Relaxed point defects in Cs2In2As2O (C2/m)

Each is one defect in a periodic cell, named by the atoms that it adds and removes. Nearby atoms may have rearranged, and its site needn't be the most stable one. Unless it was free, the lattice is the bulk crystal's, which may come from another functional.

Cs in place of one O atom (As16Cs17In16O7, charge +1), relaxed in r2SCAN+rVV10:
56
Lattice="4.3461 -8.6716 -7.18 -4.3461 -8.6716 7.18 -13.1472 0 -0.0251" pbc="T T T"
In -6.008 -8.703 -5.938
As 0.956 -8.692 -5.707
As -5.596 -6.291 -5.153
As -5.547 -11.097 -5.146
Cs -2.527 -8.68 -4.776
Cs -9.367 -6.299 -4.616
Cs -9.346 -11.083 -4.517
Cs 0.666 -6.614 -2.363
Cs -6.077 -12.99 -2.282
Cs 0.656 -10.811 -2.301
Cs -6.091 -4.379 -2.262
Cs -5.876 -8.677 -2.154
As -2.873 -10.878 -1.762
As -9.548 -13.108 -1.711
As -9.452 -8.674 -1.734
As -2.838 -6.44 -1.746
As -9.569 -4.27 -1.733
In -2.033 -13.111 -0.524
In -2.042 -8.67 -0.475
In -2.001 -4.209 -0.49
In -8.599 -15.197 -0.371
In -8.634 -10.898 -0.445
In -8.638 -6.454 -0.442
In -8.6 -2.189 -0.379
O -6.57 -15.307 0.017
O -0.019 -13.458 -0.02
O -6.578 -10.875 -0.012
O -0.004 -8.684 -0.002
O -6.578 -6.468 -0.005
O -0.008 -3.713 0.002
O -6.57 -2.074 0.007
Cs -13.078 -0.127 0.039
In -4.52 -15.223 0.343
In -4.52 -2.161 0.345
In -4.52 -10.894 0.421
In -11.115 -8.671 0.447
In -4.513 -6.442 0.426
In -11.172 -4.232 0.449
In -11.157 -13.109 0.451
As -3.6 -13.1 1.68
As -10.299 -10.9 1.725
As -3.701 -8.673 1.704
As -10.313 -6.443 1.725
As -3.584 -4.266 1.711
Cs -7.276 -8.66 2.134
Cs -7.076 -13.003 2.236
Cs -13.825 -10.793 2.267
Cs -13.829 -6.592 2.327
Cs -7.061 -4.358 2.28
Cs -3.83 -11.055 4.502
Cs -3.837 -6.366 4.589
Cs -10.557 -8.69 4.768
As -7.629 -11.079 5.118
As -7.635 -6.286 5.113
As -14.06 -8.688 5.683
In -6.938 -8.678 5.867

Cs in place of one O atom (As16Cs17In16O7, charge +3), loosely relaxed in r2SCAN+rVV10:
56
Lattice="4.3461 -8.6716 -7.18 -4.3461 -8.6716 7.18 -13.1472 0 -0.0251" pbc="T T T"
In -5.951 -8.609 -6.223
As 0.861 -8.682 -5.606
As -5.755 -10.973 -5.251
As -5.76 -6.302 -5.189
Cs -2.611 -8.674 -4.757
Cs -9.426 -6.376 -4.778
Cs -9.433 -11.2 -4.326
Cs 0.658 -6.626 -2.352
Cs -5.982 -12.969 -2.295
Cs -5.981 -4.328 -2.28
Cs 0.592 -10.811 -2.214
Cs -5.905 -8.648 -2.219
As -2.903 -10.829 -1.773
As -9.474 -8.666 -1.76
As -9.531 -4.327 -1.803
As -9.517 -13.074 -1.671
As -2.859 -6.424 -1.732
In -2.011 -12.989 -0.502
In -2.036 -8.647 -0.45
In -8.61 -6.478 -0.47
In -8.596 -2.241 -0.454
In -8.575 -15.145 -0.413
In -8.61 -10.833 -0.43
In -1.999 -4.292 -0.406
O -6.569 -15.321 -0.014
O 0.004 -13.182 -0.013
O -6.574 -10.866 -0.011
O -13.146 -8.66 -0.022
O -6.575 -6.45 -0.008
O -13.149 -3.796 -0.008
O -6.572 -2.095 -0.017
Cs 0.003 -0.9 -0.011
In -4.564 -15.134 0.387
In -4.537 -10.828 0.406
In -11.11 -8.639 0.432
In -4.539 -6.476 0.446
In -11.146 -4.292 0.384
In -4.55 -2.231 0.423
In -11.133 -12.983 0.473
As -3.618 -13.064 1.645
As -3.674 -8.665 1.743
As -10.282 -6.425 1.711
As -10.245 -10.829 1.751
As -3.625 -4.319 1.774
Cs -13.747 -10.79 2.207
Cs -7.243 -8.635 2.196
Cs -7.162 -12.966 2.265
Cs -13.802 -6.592 2.313
Cs -7.168 -4.319 2.252
Cs -3.731 -11.226 4.312
Cs -10.538 -8.684 4.727
Cs -3.714 -6.396 4.75
As -7.384 -10.973 5.216
As -7.398 -6.305 5.163
As -14.009 -8.689 5.575
In -7.196 -8.612 6.194

Cs in place of one O atom (As16Cs17In16O7, charge -1), loosely relaxed in r2SCAN+rVV10:
56
Lattice="4.3461 -8.6716 -7.18 -4.3461 -8.6716 7.18 -13.1472 0 -0.0251" pbc="T T T"
In -6.951 -8.691 -6.812
As 0.558 -8.685 -5.398
Cs -2.932 -8.699 -4.967
Cs -9.475 -6.556 -4.964
Cs -7.485 -10.743 -3.301
Cs 0.63 -6.539 -2.375
Cs -5.929 -4.31 -2.365
Cs 0.654 -10.827 -2.299
Cs -5.91 -13.402 -2.173
Cs -5.779 -8.188 -2.164
As -9.489 -4.368 -1.958
As -2.956 -10.809 -1.828
As -2.887 -6.521 -1.802
As -9.552 -12.987 -1.681
As -9.556 -8.646 -1.663
In -8.556 -2.11 -0.776
In -2.065 -4.311 -0.692
In -8.666 -15.248 -0.465
In -2.092 -13.01 -0.529
In -2.075 -8.687 -0.483
In -8.641 -6.42 -0.472
In -8.746 -10.833 -0.255
O -6.633 -10.773 -0.312
O -6.511 -2.12 -0.317
O -0.006 -4.238 -0.182
O -6.598 -15.228 -0.013
O -0.052 -13.041 -0.019
O -0.053 -8.65 0.021
O -6.587 -6.434 0.014
In -4.635 -10.831 0.339
In -11.098 -4.264 0.276
In -4.515 -2.058 0.266
In -4.528 -15.264 0.429
In -11.172 -13.053 0.517
In -11.179 -8.603 0.515
In -4.524 -6.411 0.477
As -9.864 -2.245 1.464
As -3.645 -4.245 1.629
Cs -1.031 -2.092 1.623
As -3.731 -12.995 1.659
As -3.742 -8.662 1.69
As -10.298 -6.395 1.713
As -10.148 -15.144 1.786
As -10.368 -10.811 1.842
Cs -13.87 -10.827 2.213
Cs -13.847 -6.394 2.179
Cs -7.128 -4.257 2.24
Cs -7.215 -13.061 2.285
Cs -7.256 -8.556 2.274
Cs -3.715 -10.814 4.741
Cs -10.251 -8.643 4.787
Cs -3.702 -6.394 4.787
As -7.346 -10.849 5.221
As -13.797 -8.592 5.187
As -7.375 -6.416 5.28
In -6.185 -8.535 6.508

Cs in place of one O atom (As16Cs17In16O7, charge +2, atomic moments summing to 0.4 μB), loosely relaxed in r2SCAN+rVV10:
56
Lattice="4.3461 -8.6716 -7.18 -4.3461 -8.6716 7.18 -13.1472 0 -0.0251" pbc="T T T"
In -5.934 -8.592 -6.247
As 0.915 -8.661 -5.629
As -5.717 -10.972 -5.263
As -5.807 -6.321 -5.156
Cs -9.459 -6.427 -4.861
Cs -2.57 -8.703 -4.788
Cs -9.611 -11.239 -4.174
Cs 0.641 -6.584 -2.371
Cs -6.062 -12.893 -2.319
Cs -5.956 -4.299 -2.263
Cs 0.528 -10.802 -2.177
Cs -5.918 -8.653 -2.23
As -2.933 -10.804 -1.778
As -2.889 -6.451 -1.784
As -9.529 -4.311 -1.8
As -9.49 -8.671 -1.743
As -9.503 -13.107 -1.595
In -2.066 -13.015 -0.558
In -2.06 -8.631 -0.474
In -8.609 -6.482 -0.474
In -2.036 -4.289 -0.492
In -8.57 -2.223 -0.471
In -8.555 -15.156 -0.36
In -8.628 -10.832 -0.389
O -0.029 -13.15 -0.055
O -6.589 -10.849 0.016
O -0.017 -8.665 0.004
O -6.574 -6.464 -0.033
O -13.151 -4.07 0.024
O -6.549 -2.085 -0.032
O -6.587 -15.347 0.148
Cs -13.055 -1.273 0.146
In -4.536 -15.181 0.349
In -4.54 -10.835 0.413
In -11.127 -8.636 0.449
In -4.536 -6.455 0.421
In -11.108 -4.354 0.406
In -4.483 -2.123 0.352
In -11.172 -13.006 0.489
As -3.629 -13.077 1.626
As -3.683 -8.639 1.714
As -10.243 -6.464 1.747
As -3.638 -4.278 1.708
As -10.286 -10.833 1.766
Cs -13.792 -10.791 2.205
Cs -7.236 -8.619 2.225
Cs -7.123 -4.29 2.231
Cs -7.148 -12.984 2.289
Cs -13.805 -6.525 2.262
Cs -3.775 -11.105 4.228
Cs -10.423 -8.671 4.803
Cs -3.76 -6.404 4.759
As -7.615 -6.216 5.111
As -7.366 -10.883 5.225
As -13.958 -8.669 5.55
In -6.752 -8.425 6.14

Cs in place of one As atom (As15Cs17In16O8, charge +2), relaxed in r2SCAN+rVV10:
56
Lattice="4.3461 -8.6716 -7.18 -4.3461 -8.6716 7.18 -13.1472 0 -0.0251" pbc="T T T"
O -8.792 -8.668 -7.166
In -6.723 -8.665 -6.777
As 0.642 -8.669 -5.457
Cs -9.378 -11.007 -5.238
Cs -9.369 -6.325 -5.23
Cs -2.89 -8.659 -4.999
Cs -10.464 -8.689 -2.643
Cs 0.322 -11.229 -2.469
Cs 0.332 -6.134 -2.472
Cs -5.866 -8.664 -2.429
Cs -5.911 -12.899 -2.234
Cs -5.9 -4.446 -2.231
As -2.969 -10.764 -1.762
As -2.96 -6.584 -1.759
As -2.887 -15.14 -1.738
As -9.43 -12.637 -1.706
As -9.41 -4.708 -1.684
As -2.882 -2.203 -1.729
O 0.314 -8.674 -0.557
In -8.588 -15.06 -0.526
In -2.076 -12.931 -0.474
In -1.848 -8.679 -0.51
In -2.075 -4.419 -0.473
In -8.585 -2.274 -0.521
In -8.468 -10.402 -0.247
In -8.469 -6.945 -0.243
O -6.561 -15.102 -0.064
O -6.559 -2.24 -0.059
O -0.005 -12.938 -0.022
O -0.003 -4.409 -0.023
O -6.492 -6.59 0.247
O -6.504 -10.789 0.278
In -4.536 -15.117 0.442
In -11.093 -12.859 0.391
In -11.091 -4.481 0.394
In -4.534 -2.219 0.445
In -4.442 -10.729 0.53
In -4.436 -6.618 0.529
In -11.386 -8.677 0.886
As -10.226 -15.096 1.645
As -10.227 -2.241 1.641
As -3.629 -12.956 1.743
As -3.636 -4.386 1.743
As -3.337 -8.674 1.823
As -10.263 -10.781 1.858
As -10.262 -6.57 1.855
Cs -7.206 -12.963 2.275
Cs -7.218 -4.373 2.268
Cs -13.816 -11.082 2.529
Cs -13.82 -6.262 2.515
Cs -6.951 -8.67 2.578
Cs -3.674 -10.848 4.957
Cs -10.237 -8.677 4.977
Cs -3.675 -6.513 4.95
As -13.802 -8.67 5.386
In -6.382 -8.669 6.718

Cs in place of one As atom (As15Cs17In16O8, charge +4), loosely relaxed in r2SCAN+rVV10:
56
Lattice="4.3461 -8.6716 -7.18 -4.3461 -8.6716 7.18 -13.1472 0 -0.0251" pbc="T T T"
O 4.32 -8.673 -7.157
In -6.781 -8.668 -6.793
As 0.739 -8.67 -5.355
Cs -9.466 -11.006 -5.236
Cs -9.464 -6.326 -5.236
Cs -2.844 -8.665 -4.89
Cs -9.82 -8.678 -2.462
Cs 0.44 -11.024 -2.366
Cs 0.435 -6.329 -2.377
Cs -5.896 -4.303 -2.35
Cs -5.898 -13.054 -2.344
Cs -5.894 -8.68 -2.33
As -2.949 -15.186 -1.755
As -9.477 -12.954 -1.821
As -2.963 -10.777 -1.757
As -9.469 -4.399 -1.825
As -2.947 -2.161 -1.755
As -2.963 -6.568 -1.749
In -8.583 -15.227 -0.455
In -2.129 -12.976 -0.516
In -2.126 -4.372 -0.512
In -8.583 -2.126 -0.454
In -1.977 -8.677 -0.449
O 0.172 -8.668 -0.306
In -8.408 -11.334 -0.174
In -8.409 -6.018 -0.172
O -0.063 -12.973 -0.069
O -6.548 -10.611 -0.053
O -6.548 -6.741 -0.059
O -0.058 -4.371 -0.073
O -6.576 -15.112 0.032
O -6.573 -2.225 0.024
In -11.19 -13.055 0.338
In -11.184 -4.292 0.332
In -4.533 -15.176 0.478
In -4.503 -10.794 0.481
In -4.507 -6.552 0.483
In -4.532 -2.161 0.477
In -11.316 -8.667 0.834
As -10.237 -10.856 1.647
As -10.255 -15.146 1.695
As -3.689 -12.976 1.738
As -10.234 -6.485 1.659
As -3.701 -4.368 1.736
As -10.263 -2.198 1.686
As -3.555 -8.674 1.786
Cs -13.847 -10.953 2.337
Cs -7.148 -8.668 2.348
Cs -13.846 -6.379 2.333
Cs -7.107 -13.194 2.512
Cs -7.108 -4.134 2.509
Cs -3.773 -10.79 4.833
Cs -3.774 -6.57 4.837
Cs -10.258 -8.681 4.925
As -13.819 -8.676 5.36
In -6.408 -8.675 6.715

Cs in place of one As atom (As15Cs17In16O8, charge -2), loosely relaxed in r2SCAN+rVV10:
56
Lattice="4.3461 -8.6716 -7.18 -4.3461 -8.6716 7.18 -13.1472 0 -0.0251" pbc="T T T"
O -8.836 -8.671 -6.855
In -6.733 -8.661 -6.656
As 0.612 -8.675 -5.396
Cs -2.93 -8.671 -5.015
Cs -9.679 -8.745 -3.203
Cs 0.465 -10.956 -2.367
Cs -5.866 -8.71 -2.398
Cs -5.981 -12.962 -2.259
Cs 0.525 -6.448 -2.348
Cs -5.99 -4.399 -2.26
As -9.48 -12.913 -1.795
As -3.025 -6.575 -1.792
As -9.472 -4.339 -1.827
As -2.878 -15.181 -1.684
As -3.02 -10.803 -1.749
As -2.878 -2.158 -1.696
In -8.496 -6.84 -0.562
In -8.655 -15.088 -0.539
In -2.055 -12.921 -0.486
In -8.49 -10.488 -0.456
In -2.063 -4.454 -0.545
In -8.652 -2.205 -0.544
In -2.133 -8.675 -0.393
O 0.03 -4.477 -0.189
O 0.028 -12.893 -0.117
O -6.593 -15.18 -0.031
O -6.597 -2.139 -0.006
In -11.171 -8.708 0.09
O -6.538 -11.029 0.289
O -0.214 -8.658 0.261
O -6.562 -6.35 0.273
In -11.007 -12.782 0.411
In -10.996 -4.543 0.356
In -4.564 -15.136 0.471
In -4.554 -6.532 0.539
In -4.563 -2.203 0.455
In -4.536 -10.826 0.585
As -10.228 -15.096 1.713
As -3.616 -4.355 1.746
As -10.24 -2.239 1.706
As -3.604 -13.01 1.797
As -10.254 -6.598 1.785
As -10.27 -10.754 1.881
As -3.69 -8.662 1.878
Cs -13.646 -2.716 1.908
Cs -13.631 -14.658 2.026
Cs -7.271 -12.963 2.283
Cs -13.77 -10.718 2.32
Cs -13.751 -6.596 2.309
Cs -7.287 -4.381 2.264
Cs -7.249 -8.637 2.421
Cs -3.672 -10.871 4.919
Cs -10.325 -8.659 4.876
Cs -3.658 -6.452 4.935
As -13.869 -8.648 5.441
In -6.354 -8.67 6.846

Cs in place of one As atom (As15Cs17In16O8, charge +3, atomic moments summing to 0.5 μB), loosely relaxed in r2SCAN+rVV10:
56
Lattice="4.3461 -8.6716 -7.18 -4.3461 -8.6716 7.18 -13.1472 0 -0.0251" pbc="T T T"
In -6.764 -8.691 -6.781
As 0.704 -8.684 -5.389
Cs -9.452 -11.006 -5.137
Cs -2.873 -8.643 -4.91
Cs -10.146 -8.374 -2.579
Cs 0.286 -6.159 -2.474
Cs 0.509 -11.055 -2.381
Cs -5.949 -8.7 -2.322
Cs -5.877 -4.366 -2.339
Cs -5.918 -12.991 -2.235
As -2.928 -15.187 -1.763
As -9.474 -12.965 -1.775
As -2.918 -10.746 -1.771
As -2.989 -6.554 -1.761
As -9.483 -4.49 -1.794
As -2.955 -2.187 -1.75
In -8.587 -15.201 -0.482
In -2.085 -12.954 -0.547
In -1.899 -8.646 -0.483
O 0.266 -8.593 -0.457
In -2.139 -4.381 -0.47
In -8.594 -2.186 -0.462
In -8.522 -10.855 -0.407
O -0.016 -12.95 -0.102
In -8.415 -6.119 -0.111
O -6.562 -15.191 -0.001
O -6.526 -6.785 -0.023
O -0.072 -4.368 -0.027
O -6.587 -2.299 0.034
O -0.015 -0.038 0.014
O -6.527 -10.857 0.141
In -11.125 -13.014 0.354
In -11.189 -4.355 0.372
In -4.524 -15.172 0.459
In -4.466 -10.785 0.482
In -4.484 -6.581 0.499
In -4.549 -2.195 0.477
In -11.309 -8.734 0.827
As -10.245 -15.172 1.694
As -3.631 -12.98 1.705
As -10.232 -6.529 1.722
As -10.257 -2.234 1.689
Cs -13.758 -14.979 1.823
As -10.266 -10.876 1.755
As -3.476 -8.686 1.79
As -3.708 -4.387 1.767
Cs -7.167 -13.04 2.296
Cs -13.852 -11.003 2.398
Cs -7.109 -8.729 2.394
Cs -13.82 -6.377 2.393
Cs -7.145 -4.15 2.527
Cs -3.765 -10.802 4.871
Cs -10.25 -8.693 4.939
Cs -3.732 -6.565 4.865
As -13.815 -8.715 5.375
In -6.405 -8.698 6.712

Cs in place of one As atom (As15Cs17In16O8, charge +1, atomic moments summing to 0.5 μB), relaxed in r2SCAN+rVV10:
56
Lattice="4.3461 -8.6716 -7.18 -4.3461 -8.6716 7.18 -13.1472 0 -0.0251" pbc="T T T"
O -8.793 -8.673 -7.151
In -6.717 -8.668 -6.757
As 0.644 -8.672 -5.449
Cs -9.364 -11.026 -5.201
Cs -9.36 -6.316 -5.193
Cs -2.892 -8.665 -4.989
Cs -10.441 -8.68 -2.646
Cs 0.37 -11.237 -2.429
Cs -5.873 -8.669 -2.397
Cs 0.366 -6.123 -2.438
Cs -5.921 -12.902 -2.217
Cs -5.917 -4.448 -2.229
As -2.895 -15.15 -1.739
As -9.437 -12.792 -1.709
As -2.939 -10.772 -1.748
As -2.945 -6.576 -1.749
As -9.427 -4.556 -1.703
As -2.894 -2.195 -1.733
O -12.817 -8.667 -0.558
In -8.608 -15.1 -0.535
In -2.071 -12.95 -0.466
In -1.831 -8.673 -0.502
In -2.072 -4.403 -0.467
In -8.609 -2.24 -0.533
In -8.46 -10.459 -0.371
In -8.477 -6.89 -0.369
O -6.572 -15.129 -0.04
O -0.001 -12.972 -0.018
O -0.001 -4.383 -0.021
O -6.573 -2.216 -0.038
O -6.496 -6.558 0.248
O -6.492 -10.809 0.279
In -4.545 -15.131 0.446
In -11.076 -12.893 0.404
In -11.076 -4.446 0.403
In -4.547 -2.212 0.446
In -4.441 -10.744 0.537
In -4.447 -6.603 0.531
In -11.314 -8.664 0.88
As -10.22 -15.12 1.687
As -3.637 -4.372 1.746
As -10.224 -2.22 1.684
As -3.628 -12.977 1.75
As -3.352 -8.67 1.815
As -10.267 -10.805 1.856
As -10.271 -6.53 1.868
Cs -7.23 -4.373 2.246
Cs -7.221 -12.961 2.253
Cs -13.819 -11.04 2.495
Cs -7.027 -8.667 2.496
Cs -13.826 -6.296 2.489
Cs -3.683 -10.831 4.946
Cs -3.682 -6.529 4.945
Cs -10.247 -8.678 4.965
As -13.805 -8.672 5.388
In -6.381 -8.672 6.727

Cs in place of one As atom (As15Cs17In16O8, charge -1, atomic moments summing to 0.5 μB), loosely relaxed in r2SCAN+rVV10:
56
Lattice="4.3461 -8.6716 -7.18 -4.3461 -8.6716 7.18 -13.1472 0 -0.0251" pbc="T T T"
O -8.87 -8.671 -6.746
In -6.762 -8.663 -6.653
As 0.607 -8.677 -5.361
Cs -2.942 -8.673 -4.973
Cs -9.759 -8.756 -3.242
Cs -5.976 -12.977 -2.263
Cs 0.511 -10.933 -2.288
Cs -5.898 -8.739 -2.32
Cs 0.569 -6.493 -2.261
Cs -5.968 -4.4 -2.244
As -9.478 -12.926 -1.781
As -2.98 -10.819 -1.772
As -2.988 -6.568 -1.802
As -9.468 -4.294 -1.827
As -2.874 -15.19 -1.684
As -2.878 -2.133 -1.703
In -8.502 -6.765 -0.616
In -2.074 -4.423 -0.556
In -8.649 -15.116 -0.518
In -2.06 -12.944 -0.482
In -8.578 -10.559 -0.452
In -8.645 -2.166 -0.533
In -2.082 -8.687 -0.428
O 0.023 -4.461 -0.188
O 0.027 -12.912 -0.104
O -6.594 -15.174 -0.028
O -0.065 -8.68 0.029
O -6.597 -2.12 -0.009
O -6.544 -10.919 0.145
O -6.551 -6.423 0.228
In -11.017 -4.461 0.332
In -11.029 -12.866 0.412
In -11.088 -8.732 0.403
In -4.567 -15.167 0.479
In -4.528 -10.828 0.537
In -4.526 -6.521 0.51
In -4.564 -2.177 0.459
As -10.219 -15.116 1.736
As -3.64 -4.34 1.741
As -10.229 -2.228 1.726
As -3.65 -13.019 1.78
As -3.656 -8.662 1.828
As -10.263 -6.548 1.766
As -10.307 -10.841 1.931
Cs -13.665 -2.702 1.915
Cs -13.656 -14.67 2.054
Cs -7.272 -4.38 2.235
Cs -7.257 -12.953 2.266
Cs -13.801 -10.748 2.319
Cs -13.77 -6.572 2.289
Cs -7.233 -8.627 2.353
Cs -3.692 -10.857 4.878
Cs -10.326 -8.651 4.893
Cs -3.671 -6.449 4.897
As -13.898 -8.635 5.435
In -6.361 -8.665 6.876

In in place of one O atom (As16Cs16In17O7, charge +1), relaxed in r2SCAN+rVV10:
56
Lattice="4.3461 -8.6716 -7.18 -4.3461 -8.6716 7.18 -13.1472 0 -0.0251" pbc="T T T"
In -6.345 -8.685 -6.146
As 0.884 -8.696 -5.594
As -5.638 -11.012 -5.208
As -5.646 -6.364 -5.204
Cs -2.687 -8.688 -4.826
Cs -9.386 -6.307 -4.659
Cs -9.394 -11.071 -4.605
Cs -6.018 -13.024 -2.273
Cs 0.656 -10.837 -2.263
Cs 0.659 -6.587 -2.319
Cs -6.024 -4.371 -2.291
Cs -5.889 -8.69 -2.205
As -2.875 -10.89 -1.756
As -2.86 -6.477 -1.756
As -9.517 -13.087 -1.716
As -9.461 -8.683 -1.748
As -9.534 -4.295 -1.735
In -2.018 -13.091 -0.486
In -8.62 -10.881 -0.45
In -2.041 -8.689 -0.469
In -8.625 -6.482 -0.454
In -2.017 -4.267 -0.493
In -8.612 -15.219 -0.398
In -8.618 -2.174 -0.406
O -6.57 -15.317 -0.018
O -13.139 -13.283 -0.024
O -6.573 -10.87 -0.014
O -0.002 -8.679 0.001
O -6.576 -6.49 -0.011
O -0.006 -3.941 -0.001
O -6.579 -2.072 -0.013
In -13.131 -0.09 -0.035
In -4.531 -15.218 0.377
In -4.526 -10.873 0.429
In -11.11 -8.671 0.446
In -4.525 -6.482 0.424
In -4.541 -2.168 0.374
In -11.116 -13.079 0.474
In -11.137 -4.26 0.454
As -3.629 -13.082 1.689
As -10.272 -10.872 1.737
As -3.682 -8.676 1.73
As -10.285 -6.465 1.729
As -3.619 -4.29 1.698
Cs -7.258 -8.668 2.184
Cs -7.135 -13.005 2.252
Cs -13.803 -10.807 2.263
Cs -13.808 -6.556 2.271
Cs -7.118 -4.36 2.264
Cs -3.77 -11.094 4.57
Cs -3.749 -6.311 4.627
Cs -10.46 -8.688 4.802
As -7.523 -11.015 5.172
As -7.482 -6.377 5.196
As -14.036 -8.691 5.571
In -6.793 -8.71 6.137

In in place of one O atom (As16Cs16In17O7, charge +3), relaxed in r2SCAN+rVV10:
56
Lattice="4.3461 -8.6716 -7.18 -4.3461 -8.6716 7.18 -13.1472 0 -0.0251" pbc="T T T"
In -6.434 -8.665 -6.612
As 0.727 -8.689 -5.437
As -5.839 -10.878 -5.336
As -5.875 -6.483 -5.348
Cs -2.804 -8.677 -4.844
Cs -9.444 -6.448 -4.838
Cs -9.471 -11.054 -4.244
Cs 0.665 -6.598 -2.37
Cs -5.976 -13.002 -2.286
Cs -5.929 -8.641 -2.261
Cs -5.951 -4.334 -2.323
Cs 0.592 -10.83 -2.196
As -2.922 -10.826 -1.784
As -2.843 -6.433 -1.759
As -9.527 -4.314 -1.798
As -9.496 -13.07 -1.659
As -9.482 -8.645 -1.719
In -2.023 -12.985 -0.488
In -2.036 -8.652 -0.468
In -8.613 -6.465 -0.456
In -8.582 -2.208 -0.485
In -8.595 -15.202 -0.434
In -8.61 -10.831 -0.422
In -2.042 -4.309 -0.419
O -6.576 -15.296 -0.016
O 0.002 -13.088 -0.002
O -6.578 -10.859 -0.008
O -0.003 -8.658 0.007
O -6.576 -6.418 -0.008
O -0.004 -3.619 0.005
O -6.552 -2.147 -0.035
In -0.085 -1.485 -0.041
In -4.571 -15.165 0.424
In -4.547 -10.823 0.403
In -4.54 -6.464 0.432
In -11.093 -4.27 0.408
In -11.123 -13 0.48
In -11.114 -8.641 0.453
In -4.537 -2.198 0.454
As -3.652 -13.055 1.652
As -3.676 -8.638 1.702
As -10.306 -6.425 1.732
As -10.229 -10.827 1.762
As -3.611 -4.308 1.772
Cs -13.725 -10.811 2.17
Cs -7.228 -8.623 2.232
Cs -7.208 -12.995 2.26
Cs -7.174 -4.319 2.295
Cs -13.808 -6.585 2.359
Cs -3.59 -11.054 4.221
Cs -10.344 -8.679 4.811
Cs -3.697 -6.462 4.831
As -7.203 -10.861 5.32
As -7.308 -6.421 5.294
As -13.859 -8.708 5.41
In -6.79 -8.581 6.558

In in place of one O atom (As16Cs16In17O7, charge -1), loosely relaxed in r2SCAN+rVV10:
56
Lattice="4.3461 -8.6716 -7.18 -4.3461 -8.6716 7.18 -13.1472 0 -0.0251" pbc="T T T"
In -6.874 -8.732 -6.498
As 0.997 -8.744 -5.606
As -5.703 -10.881 -5.33
As -5.818 -6.567 -5.274
Cs -2.662 -8.69 -4.807
Cs -9.456 -6.411 -4.766
Cs -8.998 -11.265 -4.135
Cs -6.02 -4.461 -2.384
Cs -6.044 -12.935 -2.285
Cs 0.66 -6.503 -2.263
Cs 0.692 -10.833 -2.225
Cs -5.827 -8.616 -2.209
As -9.461 -4.287 -1.761
As -2.875 -10.817 -1.747
As -9.414 -8.678 -1.7
As -2.792 -6.274 -1.661
As -9.494 -13.172 -1.54
In -2.037 -13.037 -0.51
In -2.037 -8.563 -0.511
In -8.628 -10.898 -0.368
In -8.57 -6.445 -0.448
In -8.599 -2.114 -0.433
In -8.604 -15.348 -0.316
In -1.798 -3.792 -0.314
O -0.012 -13.14 0.009
O -6.562 -10.858 -0.007
O -13.136 -8.707 -0.031
O -6.514 -6.439 -0.014
O -13.015 -4.642 -0.046
O -6.541 -15.362 0.078
O -6.581 -2.003 0.078
In -4.458 -15.276 0.344
In -4.504 -2.115 0.269
In -0.768 -0.961 0.305
In -4.511 -10.836 0.451
In -11.102 -8.636 0.463
In -4.441 -6.337 0.453
In -11.047 -4.283 0.469
In -11.136 -13.11 0.573
As -3.652 -13.078 1.676
As -3.662 -8.625 1.72
As -10.296 -10.853 1.77
As -10.186 -6.487 1.762
As -3.606 -4.172 1.776
Cs -7.21 -8.63 2.073
Cs -13.815 -10.79 2.187
Cs -13.799 -6.483 2.179
Cs -7.121 -4.234 2.214
Cs -7.18 -13.106 2.257
Cs -3.673 -10.977 4.59
Cs -10.483 -8.627 4.748
Cs -3.711 -6.442 4.821
As -7.748 -10.958 4.99
As -7.584 -6.209 5.107
As -13.984 -8.695 5.484
In -6.712 -8.588 5.641

In in place of one O atom (As16Cs16In17O7, charge -3), loosely relaxed in r2SCAN+rVV10:
56
Lattice="4.3461 -8.6716 -7.18 -4.3461 -8.6716 7.18 -13.1472 0 -0.0251" pbc="T T T"
As 0.904 -8.687 -5.563
In -6.402 -8.532 -5.574
As -5.433 -10.999 -5.035
As -5.045 -6.497 -4.846
Cs -9.48 -6.448 -4.823
Cs -2.537 -8.782 -4.725
Cs -9.461 -10.952 -4.528
Cs -6.015 -4.235 -2.36
Cs -5.997 -13.092 -2.23
Cs 0.661 -6.515 -2.169
Cs 0.648 -10.823 -2.137
Cs -5.98 -8.628 -2.073
As -3.032 -10.734 -1.825
As -2.945 -6.474 -1.77
As -9.524 -4.138 -1.821
As -9.464 -13.105 -1.716
As -9.504 -8.607 -1.734
In -2.178 -13.069 -0.754
In -8.725 -10.887 -0.461
In -2.047 -8.625 -0.451
In -8.711 -6.312 -0.498
In -2.064 -4.261 -0.511
O -0.191 -12.939 -0.343
In -8.65 -2.067 -0.301
In -12.304 -0.877 -0.282
O -6.589 -15.405 -0.197
In -8.7 -15.234 -0.244
O -6.553 -2.032 -0.124
O -6.64 -10.82 0.002
O -13.151 -8.676 0.015
O -6.628 -6.372 -0.018
O -0.101 -4.631 0
In -4.564 -15.36 0.268
In -11.337 -3.744 0.293
In -4.521 -2.089 0.345
In -4.579 -10.849 0.372
In -4.566 -6.405 0.415
In -11.081 -8.533 0.541
In -11.313 -13.239 0.632
As -3.701 -13.157 1.503
As -10.368 -6.175 1.613
As -10.237 -10.74 1.74
As -3.749 -8.641 1.715
As -3.661 -4.242 1.72
Cs -13.8 -10.901 2.064
Cs -7.328 -8.571 2.157
Cs -7.148 -12.825 2.261
Cs -13.812 -6.47 2.256
Cs -7.106 -4.43 2.339
Cs -3.961 -11.231 4.175
Cs -10.531 -8.671 4.743
Cs -3.703 -6.309 4.767
As -7.405 -6.629 5.195
As -7.389 -10.853 5.273
As -14.151 -8.698 5.579
In -6.186 -8.707 6.449
